Relaxed structures: Fd-3m MgCu2(111) on Fm-3m NaBr(100)

5 cells of MgCu2(111) on 6 of NaBr(100), with [1-21] along [011]; the film is strained by +1.8% and −2.0% in the plane and +0.2% along its normal. The learned potential PET-MAD placed the film on the substrate, for up to three pairs of terminations. DFT then relaxed up to 6 Å on each side of the interface, with the rest of the substrate held and the rest of the film rigid, and the same atoms of each slab alone.

The interface (42 Br, 60 Cu, 30 Mg and 42 Na atoms), relaxed in r2SCAN+rVV10:
174
Lattice="-8.3299 0 0 -4.165 -12.4949 0 0 0 44.8" pbc="T T F"
Br -10.411 -10.418 7.057
Br -6.246 -10.418 7.057
Br -10.411 -6.253 7.057
Br -6.246 -6.253 7.057
Br -6.246 -2.088 7.057
Br -2.081 -2.088 7.057
Na -8.327 -8.333 7.186
Na -4.162 -8.333 7.186
Na -8.327 -4.168 7.186
Na -4.162 -4.168 7.186
Na -8.327 -0.003 7.186
Na -4.162 -0.003 7.186
Na -10.404 -10.41 10.048
Na -6.239 -10.41 10.048
Na -10.404 -6.245 10.048
Na -6.239 -6.245 10.048
Na -6.239 -2.08 10.048
Na -2.074 -2.08 10.048
Br -8.33 -8.333 10.085
Br -4.165 -8.333 10.085
Br -8.33 -4.168 10.085
Br -4.165 -4.168 10.085
Br -8.33 -0.003 10.085
Br -4.165 -0.003 10.085
Br -10.412 -10.412 13.018
Br -6.247 -10.412 13.018
Na -8.33 -8.33 13.018
Na -4.165 -8.33 13.018
Br -6.247 -6.247 13.018
Br -2.083 -6.247 13.018
Na -8.33 -4.165 13.018
Na -4.165 -4.165 13.018
Br -6.247 -2.083 13.018
Br -2.083 -2.083 13.018
Na -4.165 0 13.018
Na 0 0 13.018
Na -10.412 -10.412 15.963
Na -6.247 -10.412 15.963
Br -8.33 -8.33 15.963
Br -4.165 -8.33 15.963
Na -6.247 -6.247 15.963
Na -2.083 -6.247 15.963
Br -8.33 -4.165 15.963
Br -4.165 -4.165 15.963
Na -6.247 -2.083 15.963
Na -2.083 -2.083 15.963
Br -4.165 0 15.963
Br 0 0 15.963
Br -10.412 -10.412 18.908
Br -6.247 -10.412 18.908
Na -8.33 -8.33 18.908
Na -4.165 -8.33 18.908
Br -6.247 -6.247 18.908
Br -2.083 -6.247 18.908
Na -8.33 -4.165 18.908
Na -4.165 -4.165 18.908
Br -6.247 -2.083 18.908
Br -2.083 -2.083 18.908
Na -4.165 0 18.908
Na 0 0 18.908
Na -10.385 -10.41 21.802
Na -6.249 -10.409 21.812
Br -4.152 -8.33 21.825
Na -10.38 -6.254 21.809
Na -6.252 -6.253 21.824
Br -4.152 -4.178 21.838
Na -6.239 -2.087 21.797
Na -2.066 -2.087 21.795
Br -12.483 -12.487 21.851
Br -8.313 -8.334 21.883
Br -8.315 -4.164 21.879
Br -4.15 -0.009 21.871
Br -10.372 -10.424 24.726
Na -4.104 -8.328 24.714
Br -10.372 -6.256 24.738
Na -4.111 -4.201 24.75
Br -6.206 -2.117 24.716
Br -2.043 -2.069 24.715
Na -12.45 -12.467 24.789
Br -6.202 -10.39 24.76
Br -6.199 -6.269 24.782
Na -8.313 -4.145 24.921
Na -4.14 -0.042 24.87
Na -8.317 -8.342 24.961
Cu -6.287 -9.76 27.397
Cu -10.468 -9.733 27.411
Cu -6.297 -7.225 27.44
Cu -2.128 -2.255 27.376
Cu -6.297 -2.232 27.378
Cu -10.469 -7.254 27.453
Cu -6.302 -4.757 27.534
Cu -2.144 -4.723 27.534
Cu -10.474 -12.26 27.564
Cu -6.31 -12.227 27.564
Cu -8.359 -11.003 27.612
Cu -4.18 -8.484 27.627
Cu -8.362 -5.977 27.607
Cu -4.185 -3.502 27.628
Cu -8.354 -0.971 27.628
Mg -4.238 -10.981 28.848
Mg -8.402 -8.489 28.779
Mg -8.403 -3.487 28.808
Mg -4.238 -0.996 28.828
Mg -4.237 -5.994 28.853
Cu -5.715 -8.513 29.406
Cu -5.698 -3.436 29.43
Cu -1.531 -1.072 29.44
Cu -9.848 -10.938 29.451
Cu -9.849 -6.027 29.454
Mg -7.042 -10.974 29.965
Mg -2.858 -8.489 29.953
Mg -7.043 -5.998 29.962
Mg -2.866 -3.486 29.964
Mg -7.037 -1 29.968
Cu -9.159 -12.222 31.409
Cu -4.993 -12.242 31.393
Cu -11.256 -10.983 31.421
Cu -9.157 -9.728 31.427
Cu -4.995 -9.728 31.403
Cu -7.091 -8.479 31.417
Cu -9.158 -7.233 31.429
Cu -4.994 -7.244 31.392
Cu -2.926 -5.982 31.422
Cu -9.156 -4.74 31.409
Cu -4.995 -4.726 31.397
Cu -7.091 -3.487 31.42
Cu -4.993 -2.235 31.42
Cu -0.831 -2.24 31.431
Cu -2.926 -0.978 31.422
Mg -7.083 -10.985 32.941
Mg -2.918 -8.486 32.941
Mg -7.083 -5.987 32.941
Mg -2.918 -3.488 32.941
Mg -7.083 -0.989 32.941
Cu -4.323 -10.987 33.422
Cu -8.488 -8.488 33.422
Cu -4.323 -5.989 33.422
Cu -8.488 -3.49 33.422
Cu -4.323 -0.991 33.422
Mg -9.888 -10.988 33.896
Mg -5.723 -8.489 33.896
Mg -9.888 -5.99 33.896
Mg -5.723 -3.491 33.896
Mg -1.558 -0.992 33.896
Cu -11.973 -12.239 35.412
Cu -7.81 -12.236 35.412
Cu -5.729 -10.99 35.409
Cu -7.809 -9.74 35.412
Cu -3.645 -9.737 35.412
Cu -9.894 -8.491 35.409
Cu -7.81 -7.238 35.412
Cu -3.644 -7.241 35.412
Cu -5.729 -5.992 35.409
Cu -7.809 -4.742 35.412
Cu -3.645 -4.739 35.412
Cu -1.565 -3.493 35.409
Cu -7.81 -2.24 35.412
Cu -3.644 -2.243 35.412
Cu -5.729 -0.994 35.409
Mg -9.888 -10.989 36.886
Mg -5.723 -8.49 36.886
Mg -9.888 -5.991 36.886
Mg -5.723 -3.492 36.886
Mg -1.558 -0.993 36.886
Cu -7.13 -10.985 37.405
Cu -2.965 -8.486 37.405
Cu -7.13 -5.987 37.405
Cu -2.965 -3.488 37.405
Cu -7.13 -0.989 37.405
Mg -4.362 -10.987 37.822
Mg -8.527 -8.488 37.822
Mg -4.362 -5.989 37.822
Mg -8.527 -3.49 37.822
Mg -4.362 -0.991 37.822

The strained slab of Fd-3m MgCu2(111) alone (60 Cu and 30 Mg atoms), relaxed in r2SCAN+rVV10:
90
Lattice="-8.3299 0 0 -4.165 -12.4949 0 0 0 24" pbc="T T F"
Cu -10.502 -12.271 6.87
Cu -6.336 -12.225 6.864
Cu -8.395 -11.001 6.865
Cu -6.338 -9.771 6.868
Cu -10.5 -9.726 6.866
Cu -4.23 -8.504 6.866
Cu -10.504 -7.272 6.869
Cu -6.336 -7.229 6.865
Cu -8.395 -6.004 6.867
Cu -6.338 -4.774 6.869
Cu -2.171 -4.729 6.866
Cu -4.231 -3.505 6.866
Cu -2.173 -2.275 6.869
Cu -6.335 -2.23 6.867
Cu -8.395 -1.005 6.868
Mg -4.25 -10.999 8.159
Mg -8.415 -8.5 8.158
Mg -4.251 -6.002 8.159
Mg -8.415 -3.502 8.16
Mg -4.25 -1.004 8.157
Cu -9.819 -10.997 8.781
Cu -5.654 -8.497 8.781
Cu -9.82 -6 8.781
Cu -5.654 -3.502 8.782
Cu -1.49 -1.002 8.782
Mg -7.048 -11 9.289
Mg -2.883 -8.501 9.289
Mg -7.048 -6.001 9.29
Mg -2.883 -3.504 9.29
Mg -7.048 -1.004 9.29
Cu -11.225 -10.996 10.748
Cu -4.973 -9.749 10.75
Cu -7.06 -8.498 10.749
Cu -2.895 -6 10.748
Cu -7.06 -3.499 10.749
Cu -2.895 -1.001 10.749
Cu -9.138 -12.248 10.751
Cu -4.972 -12.244 10.751
Cu -9.137 -9.744 10.75
Cu -9.137 -7.251 10.751
Cu -4.973 -7.245 10.75
Cu -4.972 -4.752 10.752
Cu -9.137 -4.746 10.75
Cu -0.808 -2.253 10.75
Cu -4.974 -2.246 10.75
Mg -7.057 -10.996 12.255
Mg -2.892 -8.497 12.255
Mg -7.057 -5.998 12.255
Mg -2.892 -3.499 12.255
Mg -7.057 -1 12.255
Cu -4.298 -10.997 12.735
Cu -8.462 -8.498 12.735
Cu -4.298 -5.999 12.735
Cu -8.462 -3.5 12.735
Cu -4.298 -1.001 12.735
Mg -9.863 -10.999 13.209
Mg -5.698 -8.499 13.209
Mg -9.863 -6.001 13.209
Mg -5.698 -3.502 13.209
Mg -1.533 -1.003 13.209
Cu -11.948 -12.249 14.726
Cu -7.784 -12.246 14.726
Cu -5.703 -11.001 14.723
Cu -7.783 -9.75 14.726
Cu -3.619 -9.747 14.726
Cu -9.869 -8.502 14.723
Cu -3.618 -7.251 14.726
Cu -7.784 -7.248 14.726
Cu -5.704 -6.003 14.723
Cu -7.783 -4.752 14.726
Cu -3.619 -4.749 14.726
Cu -1.539 -3.504 14.723
Cu -7.784 -2.25 14.726
Cu -3.618 -2.253 14.726
Cu -5.704 -1.005 14.723
Mg -9.862 -10.999 16.2
Mg -5.697 -8.5 16.2
Mg -9.862 -6.001 16.2
Mg -5.697 -3.502 16.2
Mg -1.532 -1.003 16.2
Cu -7.104 -10.996 16.719
Cu -2.939 -8.497 16.719
Cu -7.104 -5.998 16.719
Cu -2.939 -3.499 16.719
Cu -7.104 -1 16.719
Mg -4.337 -10.997 17.136
Mg -8.501 -8.498 17.136
Mg -4.337 -5.999 17.136
Mg -8.501 -3.5 17.136
Mg -4.337 -1.001 17.136

The interface (42 Br, 60 Cu, 30 Mg and 42 Na atoms), relaxed in r2SCAN+rVV10:
174
Lattice="-8.3299 0 0 -4.165 -12.4949 0 0 0 44.8" pbc="T T F"
Br -10.411 -10.418 6.755
Br -6.246 -10.418 6.755
Br -10.411 -6.253 6.755
Br -6.246 -6.253 6.755
Br -6.246 -2.088 6.755
Br -2.081 -2.088 6.755
Na -8.327 -8.333 6.885
Na -4.162 -8.333 6.885
Na -8.327 -4.168 6.885
Na -4.162 -4.168 6.885
Na -8.327 -0.003 6.885
Na -4.162 -0.003 6.885
Na -10.404 -10.41 9.746
Na -6.239 -10.41 9.746
Na -10.404 -6.245 9.746
Na -6.239 -6.245 9.746
Na -6.239 -2.08 9.746
Na -2.074 -2.08 9.746
Br -8.33 -8.333 9.784
Br -4.165 -8.333 9.784
Br -8.33 -4.168 9.784
Br -4.165 -4.168 9.784
Br -8.33 -0.003 9.784
Br -4.165 -0.003 9.784
Br -10.412 -10.412 12.716
Br -6.247 -10.412 12.716
Na -8.33 -8.33 12.716
Na -4.165 -8.33 12.716
Br -6.247 -6.247 12.716
Br -2.083 -6.247 12.716
Na -8.33 -4.165 12.716
Na -4.165 -4.165 12.716
Br -6.247 -2.083 12.716
Br -2.083 -2.083 12.716
Na -4.165 0 12.716
Na 0 0 12.716
Na -10.412 -10.412 15.661
Na -6.247 -10.412 15.661
Br -8.33 -8.33 15.661
Br -4.165 -8.33 15.661
Na -6.247 -6.247 15.661
Na -2.083 -6.247 15.661
Br -8.33 -4.165 15.661
Br -4.165 -4.165 15.661
Na -6.247 -2.083 15.661
Na -2.083 -2.083 15.661
Br -4.165 0 15.661
Br 0 0 15.661
Br -10.412 -10.412 18.606
Br -6.247 -10.412 18.606
Na -8.33 -8.33 18.606
Na -4.165 -8.33 18.606
Br -6.247 -6.247 18.606
Br -2.083 -6.247 18.606
Na -8.33 -4.165 18.606
Na -4.165 -4.165 18.606
Br -6.247 -2.083 18.606
Br -2.083 -2.083 18.606
Na -4.165 0 18.606
Na 0 0 18.606
Na -10.415 -10.434 21.425
Na -2.086 -6.233 21.424
Br -8.375 -8.334 21.548
Br -4.148 -8.334 21.528
Na -6.258 -2.105 21.497
Na -2.094 -2.068 21.495
Na -6.271 -10.397 21.558
Na -6.27 -6.269 21.558
Br -8.35 -4.161 21.585
Br -4.169 -4.172 21.581
Br -4.184 -0.011 21.586
Br -0.005 -0.001 21.583
Br -10.426 -10.463 24.313
Br -2.097 -6.213 24.311
Br -6.269 -2.218 24.425
Br -2.106 -1.962 24.421
Br -6.285 -10.274 24.466
Na -4.08 -8.337 24.464
Br -6.283 -6.393 24.463
Na -4.167 -12.431 24.614
Na -8.476 -8.334 24.596
Na -4.162 -4.242 24.618
Na -8.391 -12.49 24.668
Na -8.396 -4.181 24.667
Mg -6.208 -8.348 26.914
Mg -10.393 -10.771 26.958
Mg -2.064 -5.918 26.957
Mg -6.213 -3.178 26.969
Mg -2.05 -1.018 26.969
Cu -8.288 -12.112 28.146
Cu -8.291 -4.573 28.15
Cu -4.147 -12.09 28.158
Cu -6.196 -10.877 28.191
Cu -8.292 -9.564 28.192
Cu -4.148 -9.604 28.208
Cu -10.363 -8.345 28.208
Cu -8.288 -7.121 28.19
Cu -4.152 -7.084 28.205
Cu -6.196 -5.814 28.19
Cu -4.144 -4.597 28.155
Cu -2.032 -3.405 28.222
Cu -6.196 -0.791 28.224
Cu -8.303 -2.122 28.259
Cu -4.141 -2.069 28.257
Mg -10.387 -10.83 29.773
Mg -6.224 -8.335 29.752
Mg -2.059 -5.841 29.773
Mg -6.223 -3.339 29.781
Mg -2.06 -0.836 29.78
Cu -7.628 -10.841 30.18
Cu -3.448 -8.334 30.207
Cu -7.629 -5.831 30.18
Cu -3.456 -3.355 30.207
Cu -7.622 -0.82 30.208
Mg -4.859 -10.839 30.705
Mg -9.02 -8.341 30.718
Mg -4.859 -5.842 30.704
Mg -9.025 -3.351 30.721
Mg -4.858 -0.836 30.721
Cu -11.112 -12.084 32.215
Cu -6.948 -12.083 32.203
Cu -9.028 -10.834 32.209
Cu -11.113 -9.588 32.215
Cu -6.947 -9.589 32.202
Cu -4.867 -8.337 32.205
Cu -6.947 -7.087 32.2
Cu -2.783 -7.088 32.217
Cu -9.029 -5.843 32.209
Cu -6.947 -4.593 32.205
Cu -2.783 -4.593 32.213
Cu -4.866 -3.338 32.213
Cu -6.949 -2.089 32.214
Cu -2.784 -2.092 32.215
Cu -0.701 -0.843 32.213
Mg -4.875 -10.843 33.701
Mg -9.04 -8.344 33.701
Mg -4.875 -5.845 33.701
Mg -9.04 -3.346 33.701
Mg -4.875 -0.847 33.701
Cu -10.441 -10.838 34.216
Cu -6.276 -8.339 34.216
Cu -2.111 -5.84 34.216
Cu -6.276 -3.341 34.216
Cu -2.111 -0.842 34.216
Mg -7.675 -10.843 34.677
Mg -3.51 -8.344 34.677
Mg -7.675 -5.845 34.677
Mg -3.51 -3.346 34.677
Mg -7.675 -0.847 34.677
Cu -9.758 -12.086 36.196
Cu -5.596 -12.086 36.194
Cu -11.838 -10.84 36.195
Cu -9.761 -9.587 36.194
Cu -5.593 -9.587 36.196
Cu -7.673 -8.341 36.195
Cu -9.758 -7.088 36.196
Cu -5.596 -7.088 36.194
Cu -3.508 -5.842 36.195
Cu -9.761 -4.589 36.194
Cu -5.593 -4.589 36.196
Cu -7.673 -3.343 36.195
Cu -5.596 -2.09 36.194
Cu -1.428 -2.09 36.196
Cu -3.508 -0.844 36.195
Mg -7.698 -10.84 37.642
Mg -3.533 -8.341 37.642
Mg -7.698 -5.842 37.642
Mg -3.533 -3.343 37.642
Mg -7.698 -0.844 37.642
Cu -4.911 -10.84 38.119
Cu -9.076 -8.341 38.119
Cu -4.911 -5.842 38.119
Cu -9.076 -3.343 38.119
Cu -4.911 -0.844 38.119

The strained slab of Fd-3m MgCu2(111) alone (60 Cu and 30 Mg atoms), relaxed in r2SCAN+rVV10:
90
Lattice="-8.3299 0 0 -4.165 -12.4949 0 0 0 25.6" pbc="T T F"
Mg -10.393 -10.846 7.207
Mg -6.228 -8.347 7.207
Mg -2.063 -5.848 7.207
Mg -6.228 -3.349 7.207
Mg -2.063 -0.85 7.207
Cu -8.318 -12.111 8.499
Cu -4.155 -12.073 8.499
Cu -6.218 -10.844 8.47
Cu -8.32 -9.574 8.499
Cu -4.153 -9.612 8.499
Cu -10.383 -8.345 8.47
Cu -8.318 -7.113 8.499
Cu -4.155 -7.075 8.499
Cu -6.218 -5.846 8.47
Cu -8.32 -4.576 8.499
Cu -4.153 -4.614 8.499
Cu -2.053 -3.347 8.47
Cu -8.318 -2.115 8.499
Cu -4.155 -2.077 8.499
Cu -6.218 -0.848 8.47
Mg -10.395 -10.839 10.055
Mg -6.231 -8.34 10.055
Mg -2.066 -5.841 10.055
Mg -6.231 -3.342 10.055
Mg -2.066 -0.843 10.055
Cu -7.623 -10.838 10.482
Cu -3.459 -8.339 10.482
Cu -7.623 -5.84 10.482
Cu -3.459 -3.341 10.482
Cu -7.623 -0.842 10.482
Mg -4.864 -10.842 10.997
Mg -9.029 -8.343 10.997
Mg -4.864 -5.845 10.997
Mg -9.029 -3.346 10.997
Mg -4.864 -0.847 10.997
Cu -11.113 -12.089 12.492
Cu -6.948 -12.089 12.491
Cu -9.029 -10.84 12.492
Cu -11.113 -9.59 12.491
Cu -6.948 -9.59 12.492
Cu -4.864 -8.341 12.492
Cu -6.948 -7.091 12.491
Cu -2.783 -7.091 12.492
Cu -9.029 -5.842 12.492
Cu -6.948 -4.593 12.492
Cu -2.783 -4.592 12.491
Cu -4.864 -3.343 12.492
Cu -6.948 -2.093 12.491
Cu -2.783 -2.094 12.492
Cu -0.699 -0.844 12.492
Mg -4.869 -10.844 13.981
Mg -9.034 -8.345 13.981
Mg -4.869 -5.846 13.981
Mg -9.034 -3.347 13.981
Mg -4.869 -0.848 13.981
Cu -10.435 -10.839 14.495
Cu -6.27 -8.34 14.495
Cu -2.105 -5.841 14.495
Cu -6.27 -3.342 14.495
Cu -2.105 -0.843 14.495
Mg -7.669 -10.844 14.956
Mg -3.504 -8.345 14.956
Mg -7.669 -5.846 14.956
Mg -3.504 -3.347 14.956
Mg -7.669 -0.848 14.956
Cu -9.752 -12.087 16.475
Cu -5.59 -12.087 16.473
Cu -11.832 -10.84 16.475
Cu -9.755 -9.588 16.473
Cu -5.587 -9.588 16.475
Cu -7.667 -8.341 16.475
Cu -9.752 -7.089 16.475
Cu -5.59 -7.089 16.473
Cu -3.502 -5.843 16.475
Cu -9.755 -4.59 16.473
Cu -5.587 -4.59 16.475
Cu -7.667 -3.344 16.475
Cu -5.59 -2.091 16.473
Cu -1.422 -2.091 16.475
Cu -3.502 -0.845 16.475
Mg -7.692 -10.84 17.922
Mg -3.527 -8.341 17.922
Mg -7.692 -5.842 17.922
Mg -3.527 -3.343 17.922
Mg -7.692 -0.844 17.922
Cu -4.905 -10.841 18.398
Cu -9.07 -8.342 18.398
Cu -4.905 -5.843 18.398
Cu -9.07 -3.344 18.398
Cu -4.905 -0.845 18.398

The interface (42 Br, 60 Cu, 30 Mg and 42 Na atoms), relaxed in r2SCAN+rVV10:
174
Lattice="-8.3299 0 0 -4.165 -12.4949 0 0 0 44.8" pbc="T T F"
Br -10.411 -10.418 7.071
Br -6.246 -10.418 7.071
Br -10.411 -6.253 7.071
Br -6.246 -6.253 7.071
Br -6.246 -2.088 7.071
Br -2.081 -2.088 7.071
Na -8.327 -8.333 7.201
Na -4.162 -8.333 7.201
Na -8.327 -4.168 7.201
Na -4.162 -4.168 7.201
Na -8.327 -0.003 7.201
Na -4.162 -0.003 7.201
Na -10.404 -10.41 10.062
Na -6.239 -10.41 10.062
Br -8.33 -8.333 10.1
Br -4.165 -8.333 10.1
Na -10.404 -6.245 10.062
Na -6.239 -6.245 10.062
Br -8.33 -4.168 10.1
Br -4.165 -4.168 10.1
Na -6.239 -2.08 10.062
Na -2.074 -2.08 10.062
Br -8.33 -0.003 10.1
Br -4.165 -0.003 10.1
Br -10.412 -10.412 13.032
Br -6.247 -10.412 13.032
Na -8.33 -8.33 13.032
Na -4.165 -8.33 13.032
Br -6.247 -6.247 13.032
Br -2.083 -6.247 13.032
Na -8.33 -4.165 13.032
Na -4.165 -4.165 13.032
Br -6.247 -2.083 13.032
Br -2.083 -2.083 13.032
Na -4.165 0 13.032
Na 0 0 13.032
Na -10.412 -10.412 15.977
Na -6.247 -10.412 15.977
Br -8.33 -8.33 15.977
Br -4.165 -8.33 15.977
Na -6.247 -6.247 15.977
Na -2.083 -6.247 15.977
Br -8.33 -4.165 15.977
Br -4.165 -4.165 15.977
Na -6.247 -2.083 15.977
Na -2.083 -2.083 15.977
Br -4.165 0 15.977
Br 0 0 15.977
Br -10.412 -10.412 18.922
Br -6.247 -10.412 18.922
Na -8.33 -8.33 18.922
Na -4.165 -8.33 18.922
Br -6.247 -6.247 18.922
Br -2.083 -6.247 18.922
Na -8.33 -4.165 18.922
Na -4.165 -4.165 18.922
Br -6.247 -2.083 18.922
Br -2.083 -2.083 18.922
Na -4.165 0 18.922
Na 0 0 18.922
Na -10.421 -10.434 21.819
Na -6.253 -6.251 21.825
Na -2.093 -6.255 21.764
Br -8.356 -4.164 21.846
Na -2.091 -2.075 21.797
Na -6.255 -10.401 21.859
Br -8.354 -8.345 21.856
Br -4.156 -8.347 21.861
Br -4.154 -4.163 21.852
Na -6.255 -2.103 21.861
Br -4.17 -0.002 21.887
Br -0.011 -0.003 21.887
Br -2.092 -6.262 24.663
Br -6.256 -6.239 24.688
Br -2.091 -2.051 24.729
Br -10.422 -10.488 24.777
Br -6.266 -10.31 24.822
Na -8.361 -8.29 24.801
Na -4.143 -8.306 24.824
Na -8.368 -4.211 24.785
Na -4.136 -4.195 24.815
Br -6.265 -2.19 24.799
Na -4.164 -0.015 24.849
Na -0.012 -0.03 24.851
Mg -10.409 -6.363 27.425
Mg -10.395 -11.303 27.482
Mg -6.22 -8.939 27.526
Mg -2.071 -1.444 27.46
Mg -6.217 -3.838 27.555
Cu -7.658 -11.477 27.947
Cu -7.661 -6.396 27.922
Cu -7.66 -1.296 27.938
Cu -3.494 -8.805 27.962
Cu -3.496 -3.923 27.968
Mg -4.854 -11.431 28.499
Mg -9.02 -8.833 28.511
Mg -4.859 -6.389 28.452
Mg -9.021 -3.909 28.509
Mg -4.852 -1.337 28.492
Cu -11.097 -10.116 29.919
Cu -6.929 -10.14 29.913
Cu -6.926 -7.623 29.929
Cu -6.925 -5.137 29.927
Cu -6.928 -2.612 29.914
Cu -2.77 -2.631 29.933
Cu -9.022 -11.35 29.964
Cu -4.858 -8.896 29.97
Cu -2.771 -7.615 29.963
Cu -9.021 -6.375 29.967
Cu -2.769 -5.135 29.954
Cu -4.858 -3.867 29.975
Cu -0.692 -1.404 29.967
Cu -6.927 -0.124 29.956
Cu -2.764 -0.137 29.963
Mg -4.864 -6.377 31.441
Mg -4.859 -11.374 31.455
Mg -9.024 -8.874 31.456
Mg -9.023 -3.877 31.454
Mg -4.862 -1.377 31.455
Cu -10.437 -11.355 31.941
Cu -6.28 -8.882 31.935
Cu -6.283 -3.87 31.935
Cu -2.104 -1.389 31.947
Cu -10.429 -6.37 31.953
Mg -7.661 -11.376 32.421
Mg -3.497 -8.88 32.421
Mg -7.656 -6.381 32.421
Mg -3.498 -3.882 32.422
Mg -7.659 -1.385 32.422
Cu -11.832 -11.378 33.942
Cu -9.755 -10.13 33.938
Cu -5.59 -10.127 33.939
Cu -7.668 -8.879 33.942
Cu -9.755 -7.628 33.939
Cu -5.59 -7.632 33.938
Cu -3.503 -6.38 33.942
Cu -9.755 -5.133 33.938
Cu -5.59 -5.129 33.939
Cu -7.668 -3.881 33.942
Cu -5.59 -2.634 33.938
Cu -1.425 -2.63 33.939
Cu -3.503 -1.382 33.942
Cu -5.59 -0.131 33.939
Cu -1.425 -0.135 33.938
Mg -7.68 -11.381 35.409
Mg -3.515 -8.882 35.409
Mg -7.68 -6.383 35.409
Mg -3.515 -3.884 35.409
Mg -7.68 -1.385 35.409
Cu -4.911 -11.378 35.911
Cu -9.076 -8.879 35.911
Cu -4.911 -6.38 35.911
Cu -9.076 -3.881 35.911
Cu -4.911 -1.382 35.911
Mg -10.481 -11.38 36.532
Mg -6.316 -8.881 36.532
Mg -2.151 -6.382 36.532
Mg -6.316 -3.883 36.532
Mg -2.151 -1.384 36.532
Cu -6.335 -11.38 37.827
Cu -8.394 -10.152 37.825
Cu -4.23 -10.105 37.824
Cu -10.5 -8.881 37.827
Cu -4.229 -7.653 37.825
Cu -8.395 -7.606 37.824
Cu -6.335 -6.382 37.827
Cu -8.394 -5.154 37.825
Cu -4.23 -5.107 37.824
Cu -2.17 -3.884 37.827
Cu -4.229 -2.655 37.825
Cu -8.395 -2.608 37.824
Cu -6.335 -1.385 37.827
Cu -0.064 -0.156 37.825
Cu -4.23 -0.109 37.824

The strained slab of Fd-3m MgCu2(111) alone (60 Cu and 30 Mg atoms), relaxed in r2SCAN+rVV10:
90
Lattice="-8.3299 0 0 -4.165 -12.4949 0 0 0 24" pbc="T T F"
Mg -10.391 -11.383 6.819
Mg -6.226 -8.884 6.819
Mg -10.392 -6.385 6.819
Mg -6.227 -3.886 6.819
Mg -2.062 -1.387 6.819
Cu -7.626 -11.388 7.263
Cu -3.461 -8.889 7.263
Cu -7.626 -6.39 7.263
Cu -3.461 -3.891 7.263
Cu -7.626 -1.392 7.263
Mg -4.864 -11.385 7.786
Mg -9.029 -8.886 7.786
Mg -4.864 -6.387 7.786
Mg -9.029 -3.888 7.786
Mg -4.864 -1.389 7.786
Cu -9.031 -11.383 9.27
Cu -11.112 -10.132 9.259
Cu -6.948 -10.131 9.261
Cu -4.866 -8.884 9.27
Cu -6.947 -7.633 9.259
Cu -2.783 -7.632 9.261
Cu -9.031 -6.385 9.27
Cu -6.948 -5.133 9.261
Cu -2.782 -5.134 9.259
Cu -4.866 -3.886 9.27
Cu -6.947 -2.635 9.259
Cu -2.783 -2.634 9.261
Cu -0.701 -1.387 9.27
Cu -6.948 -0.136 9.261
Cu -2.782 -0.136 9.259
Mg -4.871 -11.379 10.764
Mg -9.036 -8.88 10.764
Mg -4.871 -6.381 10.764
Mg -9.036 -3.882 10.764
Mg -4.871 -1.383 10.764
Cu -10.438 -11.377 11.253
Cu -6.273 -8.878 11.253
Cu -10.438 -6.379 11.253
Cu -6.273 -3.88 11.253
Cu -2.108 -1.381 11.253
Mg -7.669 -11.384 11.739
Mg -3.504 -8.885 11.739
Mg -7.669 -6.386 11.739
Mg -3.504 -3.887 11.739
Mg -7.669 -1.388 11.739
Cu -9.758 -10.134 13.249
Cu -5.592 -10.13 13.249
Cu -9.757 -7.631 13.249
Cu -5.593 -7.635 13.249
Cu -9.758 -5.136 13.249
Cu -5.592 -5.132 13.249
Cu -5.593 -2.637 13.249
Cu -1.427 -2.633 13.249
Cu -5.592 -0.134 13.249
Cu -1.428 -0.138 13.249
Cu -11.835 -11.382 13.252
Cu -7.67 -8.883 13.252
Cu -3.505 -6.384 13.252
Cu -7.67 -3.885 13.252
Cu -3.505 -1.386 13.252
Mg -7.682 -11.384 14.72
Mg -3.517 -8.885 14.72
Mg -7.682 -6.386 14.72
Mg -3.517 -3.887 14.72
Mg -7.682 -1.388 14.72
Cu -4.914 -11.381 15.222
Cu -9.079 -8.882 15.222
Cu -4.914 -6.383 15.222
Cu -9.079 -3.884 15.222
Cu -4.914 -1.386 15.222
Mg -10.483 -11.383 15.842
Mg -6.318 -8.884 15.842
Mg -2.153 -6.385 15.842
Mg -6.318 -3.886 15.842
Mg -2.153 -1.387 15.842
Cu -6.338 -11.384 17.137
Cu -8.397 -10.155 17.136
Cu -4.233 -10.108 17.135
Cu -10.503 -8.885 17.137
Cu -4.232 -7.656 17.136
Cu -8.398 -7.609 17.135
Cu -6.338 -6.386 17.137
Cu -8.397 -5.157 17.136
Cu -4.233 -5.11 17.135
Cu -2.173 -3.887 17.137
Cu -4.232 -2.658 17.136
Cu -8.398 -2.611 17.135
Cu -6.338 -1.388 17.137
Cu -0.067 -0.159 17.136
Cu -4.233 -0.112 17.135
